Relaxed structures: P63/mmc Ti2AlN(0001) on Fm-3m Al(111)

12 cells of Ti2AlN(0001) on 13 of Al(111), with [01-10] along [3-41]; the film is strained by −1.6% and −1.6% in the plane and +1.0% along its normal. The learned potential PET-MAD placed the film on the substrate, for up to three pairs of terminations. DFT then relaxed up to 6 Å on each side of the interface, with the rest of the substrate held and the rest of the film rigid, and the same atoms of each slab alone.

The interface (102 Al, 24 N and 48 Ti atoms), relaxed in r2SCAN+rVV10:
174
Lattice="-2.8127 9.7434 0 -7.0317 -7.3076 0 0 0 38.4" pbc="T T F"
Al -7.033 -4.069 6.617
Al -4.221 -4.069 6.617
Al -8.44 -1.633 6.617
Al -5.627 -1.633 6.617
Al -2.814 -1.633 6.617
Al -7.033 0.803 6.617
Al -4.221 0.803 6.617
Al -1.408 0.803 6.617
Al -8.44 3.239 6.617
Al -5.627 3.239 6.617
Al -2.814 3.239 6.617
Al -4.221 5.675 6.617
Al -2.814 8.111 6.617
Al -7.03 -5.688 8.936
Al -5.624 -3.252 8.936
Al -7.03 -0.816 8.936
Al -4.217 -0.816 8.936
Al -1.405 -0.816 8.936
Al -8.436 1.62 8.936
Al -5.624 1.62 8.936
Al -2.811 1.62 8.936
Al -7.03 4.056 8.936
Al -4.217 4.056 8.936
Al -1.405 4.056 8.936
Al -5.624 6.492 8.936
Al -2.811 6.492 8.936
Al -5.625 -4.872 11.232
Al -7.032 -2.436 11.232
Al -4.219 -2.436 11.232
Al -8.438 0 11.232
Al -5.625 0 11.232
Al -2.813 0 11.232
Al 0 0 11.232
Al -7.032 2.436 11.232
Al -4.219 2.436 11.232
Al -1.406 2.436 11.232
Al -5.625 4.872 11.232
Al -2.813 4.872 11.232
Al -4.219 7.308 11.232
Al -7.032 -4.06 13.529
Al -4.219 -4.06 13.529
Al -8.438 -1.624 13.529
Al -5.625 -1.624 13.529
Al -2.813 -1.624 13.529
Al -7.032 0.812 13.529
Al -4.219 0.812 13.529
Al -1.406 0.812 13.529
Al -8.438 3.248 13.529
Al -5.625 3.248 13.529
Al -2.813 3.248 13.529
Al -4.219 5.684 13.529
Al -2.813 8.12 13.529
Al -7.067 -5.72 15.79
Al -5.593 -3.255 15.83
Al -4.231 -0.76 15.82
Al -1.443 -0.836 15.83
Al -5.642 1.66 15.847
Al -2.834 1.665 15.787
Al -7.072 4.036 15.822
Al -4.226 4.122 15.837
Al -1.366 4.066 15.792
Al -5.626 6.514 15.831
Al -2.773 6.487 15.814
Al -7.006 -0.812 15.851
Al -8.467 1.595 15.852
Al -6 -4.957 18.132
Al -2.748 0.402 18.144
Al -1.407 2.436 18.076
Al -2.535 4.604 18.141
Al -6.51 -2.338 18.181
Al -3.707 -1.934 18.169
Al -8.299 -0.249 18.211
Al -5.495 0.278 18.216
Al -7.349 2.447 18.211
Al -4.589 2.891 18.181
Al -6.311 5.121 18.155
Al -4.071 6.621 18.154
Al -3.029 9.249 18.184
Ti -7.302 -3.673 20.404
Ti -4.511 -2.912 20.432
Ti -6.6 -0.816 20.446
Ti -0.964 0.848 20.411
Ti -8.675 1.252 20.448
Ti -5.851 2.011 20.449
Ti -3.03 2.837 20.406
Ti -5.083 4.87 20.432
Ti -4.499 7.792 20.434
Ti -3.819 -0.032 20.478
Ti -7.926 4.029 20.473
Ti -2.349 5.755 20.471
N -5.649 -4.086 21.635
N -7.753 -2.033 21.632
N -4.953 -1.252 21.629
N -2.135 -0.379 21.637
N -7.041 0.814 21.642
N -4.22 1.621 21.631
N -1.417 2.44 21.648
N -9.152 2.855 21.633
N -6.299 3.656 21.627
N -3.496 4.47 21.634
N -5.634 6.497 21.596
N -2.838 7.345 21.632
Ti -6.807 -5.281 22.801
Ti -6.112 -2.448 22.802
Ti -3.299 -1.636 22.806
Ti -8.218 -0.394 22.817
Ti -5.406 0.398 22.817
Ti -2.593 1.221 22.802
Ti -7.5 2.439 22.817
Ti -4.684 3.25 22.802
Ti -1.883 4.065 22.8
Ti -6.793 5.279 22.805
Ti -3.999 6.105 22.808
Ti -3.298 8.946 22.805
Al -7.279 -3.651 25.061
Al -4.467 -2.839 25.061
Al -6.576 -0.809 25.061
Al -3.763 0.003 25.061
Al -0.951 0.815 25.061
Al -8.686 1.221 25.061
Al -5.873 2.033 25.061
Al -3.06 2.845 25.061
Al -7.982 4.063 25.061
Al -5.17 4.875 25.061
Al -2.357 5.687 25.061
Al -4.467 7.717 25.061
Ti -6.811 -5.277 27.28
Ti -6.107 -2.435 27.28
Ti -3.295 -1.623 27.28
Ti -8.217 -0.406 27.28
Ti -5.404 0.406 27.28
Ti -2.592 1.218 27.28
Ti -7.514 2.436 27.28
Ti -4.701 3.248 27.28
Ti -1.888 4.06 27.28
Ti -6.811 5.278 27.28
Ti -3.998 6.09 27.28
Ti -3.295 8.932 27.28
N -5.638 -4.06 28.461
N -7.748 -2.03 28.461
N -4.935 -1.218 28.461
N -2.122 -0.406 28.461
N -7.045 0.812 28.461
N -4.232 1.624 28.461
N -1.419 2.436 28.461
N -9.154 2.842 28.461
N -6.342 3.654 28.461
N -3.529 4.466 28.461
N -5.638 6.496 28.461
N -2.826 7.308 28.461
Ti -7.278 -3.656 29.644
Ti -4.465 -2.844 29.644
Ti -6.574 -0.814 29.644
Ti -3.762 -0.002 29.644
Ti -0.949 0.81 29.644
Ti -8.684 1.216 29.644
Ti -5.871 2.028 29.644
Ti -3.059 2.84 29.644
Ti -7.981 4.058 29.644
Ti -5.168 4.87 29.644
Ti -2.356 5.681 29.644
Ti -4.465 7.711 29.644
Al -6.806 -5.283 31.882
Al -6.103 -2.441 31.882
Al -3.291 -1.629 31.882
Al -8.213 -0.411 31.882
Al -5.4 0.401 31.882
Al -2.587 1.212 31.882
Al -7.51 2.43 31.882
Al -4.697 3.242 31.882
Al -1.884 4.054 31.882
Al -6.806 5.272 31.882
Al -3.994 6.084 31.882
Al -3.291 8.926 31.882

The strained slab of P63/mmc Ti2AlN(0001) alone (24 Al, 24 N and 48 Ti atoms), relaxed in r2SCAN+rVV10:
96
Lattice="-2.8127 9.7434 0 -7.0317 -7.3076 0 0 0 25.6" pbc="T T F"
Ti -7.28 -3.658 7.097
Ti -4.467 -2.846 7.097
Ti -6.577 -0.816 7.097
Ti -3.764 -0.004 7.097
Ti -0.951 0.808 7.097
Ti -8.686 1.214 7.097
Ti -5.873 2.026 7.097
Ti -3.061 2.838 7.097
Ti -7.983 4.056 7.097
Ti -5.17 4.868 7.097
Ti -2.358 5.68 7.097
Ti -4.467 7.71 7.097
N -5.634 -4.065 8.251
N -7.744 -2.035 8.251
N -4.931 -1.223 8.251
N -2.118 -0.411 8.251
N -7.04 0.807 8.251
N -4.228 1.619 8.251
N -1.415 2.431 8.251
N -9.15 2.837 8.251
N -6.337 3.649 8.251
N -3.525 4.461 8.251
N -5.634 6.491 8.251
N -2.821 7.303 8.251
Ti -6.804 -5.283 9.429
Ti -6.101 -2.441 9.429
Ti -3.288 -1.629 9.429
Ti -8.21 -0.411 9.429
Ti -5.398 0.401 9.429
Ti -2.585 1.213 9.429
Ti -7.507 2.431 9.429
Ti -4.694 3.243 9.429
Ti -1.882 4.054 9.429
Ti -6.804 5.272 9.429
Ti -3.991 6.084 9.429
Ti -3.288 8.926 9.429
Al -7.277 -3.656 11.683
Al -4.464 -2.844 11.683
Al -6.574 -0.814 11.683
Al -3.761 -0.002 11.683
Al -0.948 0.81 11.683
Al -8.683 1.216 11.683
Al -5.87 2.028 11.683
Al -3.058 2.84 11.683
Al -7.98 4.058 11.683
Al -5.167 4.87 11.683
Al -2.354 5.682 11.683
Al -4.464 7.712 11.683
Ti -6.808 -5.282 13.902
Ti -6.105 -2.441 13.902
Ti -3.292 -1.629 13.902
Ti -8.214 -0.411 13.902
Ti -5.402 0.401 13.902
Ti -2.589 1.213 13.902
Ti -7.511 2.431 13.902
Ti -4.699 3.243 13.902
Ti -1.886 4.055 13.902
Ti -6.808 5.273 13.902
Ti -3.995 6.085 13.902
Ti -3.292 8.927 13.902
N -5.636 -4.065 15.084
N -7.745 -2.035 15.084
N -4.933 -1.223 15.084
N -2.12 -0.411 15.084
N -7.042 0.807 15.084
N -4.23 1.619 15.084
N -1.417 2.431 15.084
N -9.152 2.837 15.084
N -6.339 3.649 15.084
N -3.526 4.461 15.084
N -5.636 6.491 15.084
N -2.823 7.303 15.084
Ti -7.275 -3.661 16.267
Ti -4.463 -2.849 16.267
Ti -6.572 -0.819 16.267
Ti -3.759 -0.007 16.267
Ti -0.947 0.805 16.267
Ti -8.681 1.211 16.267
Ti -5.869 2.023 16.267
Ti -3.056 2.834 16.267
Ti -7.978 4.052 16.267
Ti -5.166 4.864 16.267
Ti -2.353 5.676 16.267
Ti -4.462 7.706 16.267
Al -6.804 -5.288 18.505
Al -6.101 -2.447 18.505
Al -3.288 -1.635 18.505
Al -8.21 -0.417 18.505
Al -5.398 0.395 18.505
Al -2.585 1.207 18.505
Al -7.507 2.425 18.505
Al -4.694 3.237 18.505
Al -1.882 4.049 18.505
Al -6.804 5.267 18.505
Al -3.991 6.079 18.505
Al -3.288 8.921 18.505
